Relaxed structures from a DFT study of atomic Ir adsorbed on Ir(211) precovered with 5.5 F per nm²

They can include metastable forms and reference structures, such as a clean host or a free molecule. Learned potentials proposed many of the starting structures, and made any amorphous part.

A slab (F6Ir73), relaxed in rev-vdW-DF2 with the first 36 atoms held:
79
Lattice="10.5678 0 0 -2.1136 10.3543 0 0 0 22.5" pbc="T T F"
Ir 9.511 0.863 6
Ir 7.397 2.589 6
Ir 5.284 4.314 6
Ir 3.17 6.04 6
Ir 1.057 7.766 6
Ir -1.057 9.492 6
Ir 3.523 0 6.788
Ir 1.409 1.726 6.788
Ir -0.705 3.451 6.788
Ir 7.75 5.177 6.788
Ir 5.636 6.903 6.788
Ir 3.523 8.629 6.788
Ir 5.988 0.863 7.575
Ir 3.875 2.589 7.575
Ir 1.761 4.314 7.575
Ir -0.352 6.04 7.575
Ir 8.102 7.766 7.575
Ir 5.988 9.492 7.575
Ir 0 0 8.363
Ir 8.454 1.726 8.363
Ir 6.341 3.451 8.363
Ir 4.227 5.177 8.363
Ir 2.114 6.903 8.363
Ir 0 8.629 8.363
Ir 2.466 0.863 9.151
Ir 0.352 2.589 9.151
Ir 8.806 4.314 9.151
Ir 6.693 6.04 9.151
Ir 4.579 7.766 9.151
Ir 2.466 9.492 9.151
Ir 7.045 0 9.938
Ir 4.932 1.726 9.938
Ir 2.818 3.451 9.938
Ir 0.705 5.177 9.938
Ir -1.409 6.903 9.938
Ir 7.045 8.629 9.938
Ir 9.494 0.843 10.713
Ir 7.384 2.563 10.711
Ir 5.261 4.295 10.711
Ir 3.152 6.018 10.708
Ir 1.04 7.739 10.713
Ir -1.078 9.473 10.716
Ir 1.394 1.702 11.466
Ir 9.849 3.433 11.456
Ir 7.732 5.162 11.454
Ir 5.621 6.881 11.461
Ir 3.511 8.61 11.457
Ir 1.394 10.328 11.457
Ir 5.978 0.884 12.268
Ir 3.886 2.61 12.314
Ir 1.76 4.308 12.317
Ir -0.329 6.054 12.313
Ir 8.116 7.769 12.306
Ir 6.002 9.472 12.258
Ir 8.463 1.791 13.14
Ir 6.357 3.459 13.094
Ir 4.247 5.195 13.124
Ir 2.133 6.927 13.12
Ir -0.001 8.647 13.096
Ir 0.034 0.011 13.167
Ir 2.513 0.853 13.782
Ir 0.349 2.578 13.816
Ir 8.798 4.358 13.777
Ir 6.691 6.034 13.763
Ir 4.559 7.752 13.761
Ir 2.481 9.487 13.772
Ir 4.936 10.318 14.504
Ir 4.923 1.64 14.561
Ir 2.783 3.382 14.568
Ir 0.663 5.129 14.568
Ir 9.11 6.854 14.567
Ir 7.005 8.613 14.579
Ir 9.363 0.791 15.295
F 5.36 1.988 16.38
F 3.138 3.768 16.385
F 0.979 5.515 16.391
F -1.111 7.346 16.359
F 6.701 8.177 16.438
F 9.582 1.214 17.104

A slab (F6Ir73), relaxed in rev-vdW-DF2 with the first 36 atoms held:
79
Lattice="10.5678 0 0 -2.1136 10.3543 0 0 0 22.5" pbc="T T F"
Ir 9.511 0.863 6
Ir 7.397 2.589 6
Ir 5.284 4.314 6
Ir 3.17 6.04 6
Ir 1.057 7.766 6
Ir -1.057 9.492 6
Ir 3.523 0 6.788
Ir 1.409 1.726 6.788
Ir -0.705 3.451 6.788
Ir 7.75 5.177 6.788
Ir 5.636 6.903 6.788
Ir 3.523 8.629 6.788
Ir 5.988 0.863 7.575
Ir 3.875 2.589 7.575
Ir 1.761 4.314 7.575
Ir -0.352 6.04 7.575
Ir 8.102 7.766 7.575
Ir 5.988 9.492 7.575
Ir 0 0 8.363
Ir 8.454 1.726 8.363
Ir 6.341 3.451 8.363
Ir 4.227 5.177 8.363
Ir 2.114 6.903 8.363
Ir 0 8.629 8.363
Ir 2.466 0.863 9.151
Ir 0.352 2.589 9.151
Ir 8.806 4.314 9.151
Ir 6.693 6.04 9.151
Ir 4.579 7.766 9.151
Ir 2.466 9.492 9.151
Ir 7.045 0 9.938
Ir 4.932 1.726 9.938
Ir 2.818 3.451 9.938
Ir 0.705 5.177 9.938
Ir -1.409 6.903 9.938
Ir 7.045 8.629 9.938
Ir 9.493 0.842 10.704
Ir 7.38 2.567 10.71
Ir 5.267 4.293 10.704
Ir 3.148 6.021 10.712
Ir 1.04 7.745 10.71
Ir -1.071 9.465 10.712
Ir 1.397 1.704 11.462
Ir 9.847 3.435 11.463
Ir 7.737 5.157 11.463
Ir 5.617 6.887 11.461
Ir 3.505 8.61 11.458
Ir 1.394 10.333 11.458
Ir 5.984 0.857 12.283
Ir 3.876 2.606 12.29
Ir 1.772 4.339 12.314
Ir -0.354 6.037 12.316
Ir 8.124 7.781 12.314
Ir 6.005 9.496 12.29
Ir 0.012 0.018 13.098
Ir 8.532 1.739 13.135
Ir 6.339 3.53 13.135
Ir 4.242 5.192 13.098
Ir 2.135 6.923 13.123
Ir 0.015 8.654 13.123
Ir 2.482 0.857 13.77
Ir 0.392 2.588 13.781
Ir 6.685 6.079 13.781
Ir 4.571 7.78 13.77
Ir 2.461 9.486 13.771
Ir 8.781 4.283 13.851
Ir 4.907 1.708 14.547
Ir 4.919 10.327 14.547
Ir 2.786 3.386 14.562
Ir 0.664 5.117 14.565
Ir 9.108 6.851 14.565
Ir 6.988 8.584 14.562
Ir 7.336 2.514 15.239
F 7.541 0.668 16.438
F 5.488 2.345 16.438
F 3.068 3.703 16.409
F 0.982 5.498 16.391
F -1.149 7.241 16.39
F 7.243 8.925 16.409
